Relaxed crystal structures

Sc2TiAl6 (I41/amd), relaxed in r2SCAN:
{"group": "I4_1/amd", "origin": 1, "cell": {"a": 5.268, "c": 22.378}, "sites": [["Ti", "4a", 0, 0, 0], ["Sc", "8e", 0, 0, 0.3317], ["Al", "8c", 0, 0.25, 0.125], ["Al", "16h", 0, 0.2519, 0.4589]]}

CaTiAl4 (P4/nmm), relaxed in r2SCAN:
{"group": "P4/nmm", "origin": 2, "cell": {"a": 3.85, "c": 16.943}, "sites": [["Al", "2a", 0.75, 0.25, 0], ["Ti", "2c", 0.25, 0.25, 0.1257], ["Al", "2c", 0.25, 0.25, 0.8731], ["Al", "4f", 0.75, 0.25, 0.2499], ["Ca", "2c", 0.25, 0.25, 0.5933]]}

TiAl5 (P4/nmm), relaxed in r2SCAN:
{"group": "P4/nmm", "origin": 2, "cell": {"a": 3.858, "c": 12.729}, "sites": [["Al", "2a", 0.75, 0.25, 0], ["Ti", "2c", 0.25, 0.25, 0.1684], ["Al", "2c", 0.25, 0.25, 0.8341], ["Al", "4f", 0.75, 0.25, 0.3308], ["Al", "2c", 0.25, 0.25, 0.5054]]}

Ti7Al13 (Pmmm), relaxed in r2SCAN:
{"group": "Pmmm", "cell": {"a": 3.92, "b": 3.922, "c": 41.104}, "sites": [["Ti", "1b", 0.5, 0, 0], ["Ti", "1e", 0, 0.5, 0], ["Ti", "2q", 0, 0, 0.054], ["Al", "2t", 0.5, 0.5, 0.05], ["Al", "2s", 0.5, 0, 0.1046], ["Al", "2r", 0, 0.5, 0.1045], ["Ti", "2t", 0.5, 0.5, 0.1587], ["Al", "2q", 0, 0, 0.1537], ["Al", "2s", 0.5, 0, 0.2049], ["Al", "2r", 0, 0.5, 0.2049], ["Ti", "2t", 0.5, 0.5, 0.2511], ["Al", "2q", 0, 0, 0.2557], ["Ti", "2s", 0.5, 0, 0.3065], ["Al", "2r", 0, 0.5, 0.3016], ["Al", "2q", 0, 0, 0.3524], ["Al", "2t", 0.5, 0.5, 0.3525], ["Ti", "2s", 0.5, 0, 0.3985], ["Al", "2r", 0, 0.5, 0.4034], ["Ti", "2q", 0, 0, 0.4539], ["Al", "2t", 0.5, 0.5, 0.4491], ["Al", "1d", 0.5, 0, 0.5], ["Al", "1g", 0, 0.5, 0.5]]}

Ti7Al13 (Pmmm), relaxed in r2SCAN:
{"group": "Pmmm", "cell": {"a": 3.948, "b": 3.947, "c": 60.659}, "sites": [["Ti", "1b", 0.5, 0, 0], ["Ti", "1e", 0, 0.5, 0], ["Ti", "2q", 0, 0, 0.0376], ["Al", "2t", 0.5, 0.5, 0.0336], ["Al", "2s", 0.5, 0, 0.0687], ["Al", "2r", 0, 0.5, 0.0687], ["Ti", "2q", 0, 0, 0.1002], ["Al", "2t", 0.5, 0.5, 0.1034], ["Ti", "2s", 0.5, 0, 0.1376], ["Al", "2r", 0, 0.5, 0.1343], ["Al", "2q", 0, 0, 0.1687], ["Al", "2t", 0.5, 0.5, 0.1687], ["Ti", "2s", 0.5, 0, 0.1997], ["Al", "2r", 0, 0.5, 0.2031], ["Ti", "2t", 0.5, 0.5, 0.2372], ["Al", "2q", 0, 0, 0.2339], ["Al", "2s", 0.5, 0, 0.2683], ["Al", "2r", 0, 0.5, 0.2683], ["Ti", "2t", 0.5, 0.5, 0.2993], ["Al", "2q", 0, 0, 0.3026], ["Ti", "2r", 0, 0.5, 0.3368], ["Al", "2s", 0.5, 0, 0.3335], ["Al", "2q", 0, 0, 0.3678], ["Al", "2t", 0.5, 0.5, 0.3678], ["Ti", "2r", 0, 0.5, 0.3989], ["Al", "2s", 0.5, 0, 0.4021], ["Ti", "2q", 0, 0, 0.4363], ["Al", "2t", 0.5, 0.5, 0.433], ["Al", "2s", 0.5, 0, 0.4673], ["Al", "2r", 0, 0.5, 0.4673], ["Ti", "1c", 0, 0, 0.5], ["Al", "1h", 0.5, 0.5, 0.5]]}

Sc2Ti19Al39 (Pmmm), relaxed in r2SCAN:
{"group": "Pmmm", "cell": {"a": 3.969, "b": 3.969, "c": 60.875}, "sites": [["Ti", "1b", 0.5, 0, 0], ["Ti", "1e", 0, 0.5, 0], ["Sc", "2q", 0, 0, 0.0387], ["Al", "2t", 0.5, 0.5, 0.0353], ["Al", "2s", 0.5, 0, 0.0719], ["Al", "2r", 0, 0.5, 0.0719], ["Ti", "2q", 0, 0, 0.1028], ["Al", "2t", 0.5, 0.5, 0.106], ["Ti", "2s", 0.5, 0, 0.14], ["Al", "2r", 0, 0.5, 0.1366], ["Al", "2q", 0, 0, 0.1709], ["Al", "2t", 0.5, 0.5, 0.1709], ["Ti", "2s", 0.5, 0, 0.2017], ["Al", "2r", 0, 0.5, 0.205], ["Ti", "2t", 0.5, 0.5, 0.2389], ["Al", "2q", 0, 0, 0.2356], ["Al", "2s", 0.5, 0, 0.2698], ["Al", "2r", 0, 0.5, 0.2698], ["Ti", "2t", 0.5, 0.5, 0.3007], ["Al", "2q", 0, 0, 0.304], ["Ti", "2r", 0, 0.5, 0.3379], ["Al", "2s", 0.5, 0, 0.3345], ["Al", "2q", 0, 0, 0.3687], ["Al", "2t", 0.5, 0.5, 0.3687], ["Ti", "2r", 0, 0.5, 0.3995], ["Al", "2s", 0.5, 0, 0.4028], ["Ti", "2q", 0, 0, 0.4367], ["Al", "2t", 0.5, 0.5, 0.4334], ["Al", "2s", 0.5, 0, 0.4675], ["Al", "2r", 0, 0.5, 0.4675], ["Ti", "1c", 0, 0, 0.5], ["Al", "1h", 0.5, 0.5, 0.5]]}

Zr2Ti19Al39 (Pmmm), relaxed in r2SCAN:
{"group": "Pmmm", "cell": {"a": 3.966, "b": 3.965, "c": 61.013}, "sites": [["Ti", "1b", 0.5, 0, 0], ["Ti", "1e", 0, 0.5, 0], ["Zr", "2q", 0, 0, 0.0397], ["Al", "2t", 0.5, 0.5, 0.0342], ["Al", "2s", 0.5, 0, 0.0726], ["Al", "2r", 0, 0.5, 0.0726], ["Ti", "2q", 0, 0, 0.1036], ["Al", "2t", 0.5, 0.5, 0.1067], ["Ti", "2s", 0.5, 0, 0.1406], ["Al", "2r", 0, 0.5, 0.1373], ["Al", "2q", 0, 0, 0.1714], ["Al", "2t", 0.5, 0.5, 0.1715], ["Ti", "2s", 0.5, 0, 0.2023], ["Al", "2r", 0, 0.5, 0.2055], ["Ti", "2t", 0.5, 0.5, 0.2394], ["Al", "2q", 0, 0, 0.2361], ["Al", "2s", 0.5, 0, 0.2702], ["Al", "2r", 0, 0.5, 0.2702], ["Ti", "2t", 0.5, 0.5, 0.301], ["Al", "2q", 0, 0, 0.3043], ["Ti", "2r", 0, 0.5, 0.3382], ["Al", "2s", 0.5, 0, 0.3348], ["Al", "2q", 0, 0, 0.3689], ["Al", "2t", 0.5, 0.5, 0.3689], ["Ti", "2r", 0, 0.5, 0.3997], ["Al", "2s", 0.5, 0, 0.403], ["Ti", "2q", 0, 0, 0.4368], ["Al", "2t", 0.5, 0.5, 0.4336], ["Al", "2s", 0.5, 0, 0.4676], ["Al", "2r", 0, 0.5, 0.4675], ["Ti", "1c", 0, 0, 0.5], ["Al", "1h", 0.5, 0.5, 0.5]]}

Hf2Ti19Al39 (Pmmm), relaxed in r2SCAN:
{"group": "Pmmm", "cell": {"a": 3.962, "b": 3.962, "c": 60.907}, "sites": [["Ti", "1b", 0.5, 0, 0], ["Ti", "1e", 0, 0.5, 0], ["Hf", "2q", 0, 0, 0.0388], ["Al", "2t", 0.5, 0.5, 0.034], ["Al", "2s", 0.5, 0, 0.0716], ["Al", "2r", 0, 0.5, 0.0716], ["Ti", "2q", 0, 0, 0.1027], ["Al", "2t", 0.5, 0.5, 0.1058], ["Ti", "2s", 0.5, 0, 0.1398], ["Al", "2r", 0, 0.5, 0.1365], ["Al", "2q", 0, 0, 0.1707], ["Al", "2t", 0.5, 0.5, 0.1707], ["Ti", "2s", 0.5, 0, 0.2016], ["Al", "2r", 0, 0.5, 0.2049], ["Ti", "2t", 0.5, 0.5, 0.2388], ["Al", "2q", 0, 0, 0.2355], ["Al", "2s", 0.5, 0, 0.2697], ["Al", "2r", 0, 0.5, 0.2697], ["Ti", "2t", 0.5, 0.5, 0.3006], ["Al", "2q", 0, 0, 0.3038], ["Ti", "2r", 0, 0.5, 0.3378], ["Al", "2s", 0.5, 0, 0.3345], ["Al", "2q", 0, 0, 0.3686], ["Al", "2t", 0.5, 0.5, 0.3686], ["Ti", "2r", 0, 0.5, 0.3995], ["Al", "2s", 0.5, 0, 0.4027], ["Ti", "2q", 0, 0, 0.4366], ["Al", "2t", 0.5, 0.5, 0.4334], ["Al", "2s", 0.5, 0, 0.4675], ["Al", "2r", 0, 0.5, 0.4675], ["Ti", "1c", 0, 0, 0.5], ["Al", "1h", 0.5, 0.5, 0.5]]}

LiTi13Al26 (Pmmm), relaxed in r2SCAN:
{"group": "Pmmm", "cell": {"a": 3.949, "b": 3.951, "c": 80.694}, "sites": [["Ti", "1b", 0.5, 0, 0], ["Ti", "1e", 0, 0.5, 0], ["Li", "2q", 0, 0, 0.0272], ["Al", "2t", 0.5, 0.5, 0.0256], ["Al", "2s", 0.5, 0, 0.0505], ["Al", "2r", 0, 0.5, 0.0505], ["Ti", "2q", 0, 0, 0.0744], ["Al", "2t", 0.5, 0.5, 0.0767], ["Ti", "2s", 0.5, 0, 0.1025], ["Al", "2r", 0, 0.5, 0.0999], ["Al", "2q", 0, 0, 0.1258], ["Al", "2t", 0.5, 0.5, 0.1258], ["Ti", "2s", 0.5, 0, 0.1492], ["Al", "2r", 0, 0.5, 0.1517], ["Ti", "2t", 0.5, 0.5, 0.1773], ["Al", "2q", 0, 0, 0.1748], ["Al", "2s", 0.5, 0, 0.2007], ["Al", "2r", 0, 0.5, 0.2007], ["Ti", "2t", 0.5, 0.5, 0.224], ["Al", "2q", 0, 0, 0.2265], ["Ti", "2r", 0, 0.5, 0.2521], ["Al", "2s", 0.5, 0, 0.2497], ["Al", "2q", 0, 0, 0.2755], ["Al", "2t", 0.5, 0.5, 0.2755], ["Ti", "2r", 0, 0.5, 0.2988], ["Al", "2s", 0.5, 0, 0.3013], ["Ti", "2q", 0, 0, 0.327], ["Al", "2t", 0.5, 0.5, 0.3245], ["Al", "2s", 0.5, 0, 0.3503], ["Al", "2r", 0, 0.5, 0.3503], ["Ti", "2q", 0, 0, 0.3737], ["Al", "2t", 0.5, 0.5, 0.3761], ["Ti", "2s", 0.5, 0, 0.4018], ["Al", "2r", 0, 0.5, 0.3993], ["Al", "2q", 0, 0, 0.4251], ["Al", "2t", 0.5, 0.5, 0.4251], ["Ti", "2s", 0.5, 0, 0.4485], ["Al", "2r", 0, 0.5, 0.451], ["Ti", "2t", 0.5, 0.5, 0.4766], ["Al", "2q", 0, 0, 0.4741], ["Al", "1d", 0.5, 0, 0.5], ["Al", "1g", 0, 0.5, 0.5]]}

TiAl2 (I41/amd), relaxed in OFR2:
{"group": "I4_1/amd", "origin": 1, "cell": {"a": 3.938, "c": 24.074}, "sites": [["Ti", "8e", 0, 0, 0.0781], ["Al", "8e", 0, 0, 0.25], ["Al", "8e", 0, 0, 0.4136]]}

Zr2Ti19Al39 (Pmm2), relaxed in r2SCAN:
{"group": "Pmm2", "cell": {"a": 3.967, "b": 3.966, "c": 60.939}, "sites": [["Ti", "1c", 0.5, 0, 0], ["Ti", "1b", 0, 0.5, 0], ["Ti", "1a", 0, 0, 0.0373], ["Al", "1d", 0.5, 0.5, 0.0333], ["Al", "1c", 0.5, 0, 0.0682], ["Al", "1b", 0, 0.5, 0.0681], ["Ti", "1a", 0, 0, 0.0994], ["Al", "1d", 0.5, 0.5, 0.1026], ["Ti", "1c", 0.5, 0, 0.1365], ["Al", "1b", 0, 0.5, 0.1332], ["Al", "1a", 0, 0, 0.1674], ["Al", "1d", 0.5, 0.5, 0.1674], ["Ti", "1c", 0.5, 0, 0.1983], ["Al", "1b", 0, 0.5, 0.2015], ["Ti", "1d", 0.5, 0.5, 0.2354], ["Al", "1a", 0, 0, 0.2321], ["Al", "1c", 0.5, 0, 0.2663], ["Al", "1b", 0, 0.5, 0.2663], ["Ti", "1d", 0.5, 0.5, 0.2972], ["Al", "1a", 0, 0, 0.3004], ["Ti", "1b", 0, 0.5, 0.3343], ["Al", "1c", 0.5, 0, 0.331], ["Al", "1a", 0, 0, 0.3651], ["Al", "1d", 0.5, 0.5, 0.3652], ["Ti", "1b", 0, 0.5, 0.3958], ["Al", "1c", 0.5, 0, 0.3991], ["Zr", "1a", 0, 0, 0.4352], ["Al", "1d", 0.5, 0.5, 0.4308], ["Al", "1c", 0.5, 0, 0.4678], ["Al", "1b", 0, 0.5, 0.4678], ["Zr", "1a", 0, 0, 0.502], ["Al", "1d", 0.5, 0.5, 0.5019], ["Al", "1c", 0.5, 0, 0.5365], ["Al", "1b", 0, 0.5, 0.5365], ["Ti", "1a", 0, 0, 0.5669], ["Al", "1d", 0.5, 0.5, 0.5702], ["Ti", "1b", 0, 0.5, 0.6041], ["Al", "1c", 0.5, 0, 0.6008], ["Al", "1a", 0, 0, 0.6349], ["Al", "1d", 0.5, 0.5, 0.6349], ["Ti", "1b", 0, 0.5, 0.6657], ["Al", "1c", 0.5, 0, 0.669], ["Ti", "1d", 0.5, 0.5, 0.7029], ["Al", "1a", 0, 0, 0.6996], ["Al", "1c", 0.5, 0, 0.7337], ["Al", "1b", 0, 0.5, 0.7337], ["Ti", "1d", 0.5, 0.5, 0.7645], ["Al", "1a", 0, 0, 0.7679], ["Ti", "1c", 0.5, 0, 0.8017], ["Al", "1b", 0, 0.5, 0.7985], ["Al", "1a", 0, 0, 0.8326], ["Al", "1d", 0.5, 0.5, 0.8326], ["Ti", "1c", 0.5, 0, 0.8635], ["Al", "1b", 0, 0.5, 0.8668], ["Ti", "1a", 0, 0, 0.9006], ["Al", "1d", 0.5, 0.5, 0.8974], ["Al", "1c", 0.5, 0, 0.9318], ["Al", "1b", 0, 0.5, 0.9319], ["Ti", "1a", 0, 0, 0.9627], ["Al", "1d", 0.5, 0.5, 0.9667]]}
